Relaxed surfaces of LuNiZnGe2 (I-4m2)

Miller indices refer to the conventional cell with roughly a = 4.0 Å, c = 10.5 Å. A slab's termination, or an adsorbate's site, needn't be the most stable one. Unless it was free, the lattice is the bulk crystal's, which may come from another functional.

A (103) slab (12 Ge, 6 Lu, 6 Ni and 6 Zn atoms), relaxed in PBEsol with the first 10 atoms held:
30
Lattice="3.9154 0 0 -1.9577 7.8464 0 0 0 29.5202" pbc="T T F"
Ni 0 3.71 12.813
Ge 0 1.321 13.068
Lu 0 6.901 13.462
Ge 1.958 4.634 13.856
Zn 1.958 2.245 14.111
Ni 0 0.779 15.409
Ge 1.958 6.237 15.665
Lu 0 3.97 16.058
Ge 1.958 1.703 16.452
Zn 0 7.16 16.707
Ge 0.001 3.225 8.016
Ni 1.958 2.012 8.079
Ge 0 7.315 8.156
Zn 0.001 0.74 8.639
Lu 1.958 5.282 8.583
Ge 0 4.109 10.425
Ni 0 6.49 10.509
Lu 1.958 1.944 10.813
Ge 1.958 7.641 11.066
Zn 1.958 5.182 11.538
Ni 1.957 5.678 17.984
Ge 1.957 3.306 18.292
Lu -0.001 0.982 18.603
Ge -0.001 6.59 19.044
Zn -0.001 4.104 19.486
Ni 1.957 2.777 20.637
Ge 1.957 0.221 21.064
Lu 1.957 5.82 21.064
Zn -0.001 1.547 21.536
Ge 0 3.905 21.961

A (112) slab (12 Ge, 6 Lu, 6 Ni and 6 Zn atoms), relaxed in PBEsol:
30
Lattice="5.5372 0 0 0 5.8939 0 0 0 28.5959" pbc="T T F"
Zn 3.734 1.667 7.605
Ge 0.002 3.437 7.588
Lu 2.71 4.581 8.311
Ni 1.387 1.737 8.359
Ge 5.389 5.79 8.455
Ge 2.988 2.148 10.03
Zn 1.32 0.359 10.453
Lu 0.044 3.33 10.64
Ni 4.263 0.26 10.695
Ge 2.743 4.35 11.182
Ge 0.127 0.887 12.502
Lu 2.835 1.983 13.072
Ni 1.464 4.915 13.149
Zn 4.166 4.958 13.063
Ge 0.052 3.051 13.597
Ge 2.82 5.527 14.999
Ni 4.232 3.663 15.447
Lu 0.067 0.701 15.524
Zn 1.397 3.62 15.533
Ge 2.896 1.797 16.094
Ge 5.511 4.228 17.414
Ni 1.494 2.424 17.901
Lu 2.812 5.248 17.956
Zn 4.089 2.325 18.143
Ge 0.219 0.536 18.566
Ge 2.62 2.788 20.141
Ni 4.155 0.947 20.237
Lu 5.478 3.996 20.285
Zn 0.965 1.017 20.99
Ge 2.771 5.141 21.008

A (104) slab (20 Ge, 10 Lu, 10 Ni and 10 Zn atoms), relaxed in PBEsol with the first 16 atoms held:
50
Lattice="3.9154 0 0 0 18.8036 0 0 0 26.1512" pbc="T T F"
Ge 1.958 3.46 11.024
Zn 0 8.829 12.031
Lu 1.958 13.53 12.031
Ge 0 15.83 11.954
Ni 0 18.231 12.031
Ge 0 11.231 12.108
Ge 1.958 4.797 13.037
Lu 0 2.498 13.114
Ni 1.958 7.199 13.114
Zn 1.958 16.601 13.114
Ge 1.958 0.198 13.191
Ge 0 12.568 14.121
Zn 0 5.568 14.198
Lu 1.958 10.269 14.198
Ni 0 14.97 14.198
Ge 0 7.97 14.274
Ge 0 3.398 7.544
Ge 0 17.761 7.712
Lu 1.958 1.313 7.925
Ni 0 5.764 8.224
Ge 1.958 6.986 8.449
Zn 1.958 4.36 8.68
Ge 1.958 11.182 8.744
Lu 0 9.098 9.006
Ni 1.958 13.584 9.331
Ge 0 14.772 9.574
Ge 0 0.266 9.771
Zn 0 12.18 9.784
Ni 0 2.717 9.935
Lu 1.958 16.868 9.931
Ge 1.958 7.938 10.823
Lu 0 5.734 10.925
Zn 1.958 1.062 10.978
Ni 1.958 10.354 11.109
Ge 1.958 1.67 15.16
Lu 0 18.032 15.184
Ni 1.958 4.011 15.274
Zn 1.958 13.254 15.379
Ge 1.958 15.776 15.39
Lu 1.958 6.809 16.157
Ni 0 11.708 16.414
Ge 0 9.078 16.508
Ge 0 4.631 16.556
Zn 0 2.05 16.786
Ni 1.958 0.393 17.059
Zn 1.958 10.344 17.138
Lu 0 14.675 17.25
Ge 1.958 16.87 17.689
Ge 1.958 12.655 17.789
Zn 0 18.417 18.076

A (116) slab (14 Ge, 7 Lu, 7 Ni and 7 Zn atoms), relaxed in PBEsol:
35
Lattice="5.5372 0 0 0 9.801 0 0 0 24.9503" pbc="T T F"
Ge 5.331 3.545 7.739
Zn 4.245 5.752 8.017
Ge 0.201 7.641 8.182
Lu 5.513 0.703 8.418
Ni 1.148 5.47 8.449
Ge 2.749 0.984 8.899
Zn 1.472 3.022 9.451
Lu 2.766 7.966 9.599
Ni 4.08 2.86 9.69
Ge 2.904 4.911 9.853
Ge 5.51 8.53 10.533
Ni 1.437 0.623 11.029
Zn 4.049 0.66 11.027
Lu 0.042 5.539 10.96
Ge 0.068 2.516 11.444
Ge 2.777 6.182 11.956
Lu 2.792 3.178 12.475
Zn 1.349 8.079 12.475
Ni 4.17 8.079 12.475
Ge 2.777 0.175 12.995
Ge 0.068 3.841 13.506
Ni 1.437 5.733 13.921
Zn 4.049 5.696 13.923
Lu 0.042 0.817 13.991
Ge 5.51 7.628 14.417
Ge 2.904 1.445 15.098
Ni 4.08 3.496 15.261
Lu 2.766 8.192 15.352
Zn 1.472 3.335 15.499
Ge 2.749 5.372 16.052
Ni 1.148 0.887 16.501
Lu 5.513 5.654 16.532
Ge 0.201 8.516 16.768
Zn 4.245 0.605 16.933
Ge 5.331 2.811 17.211
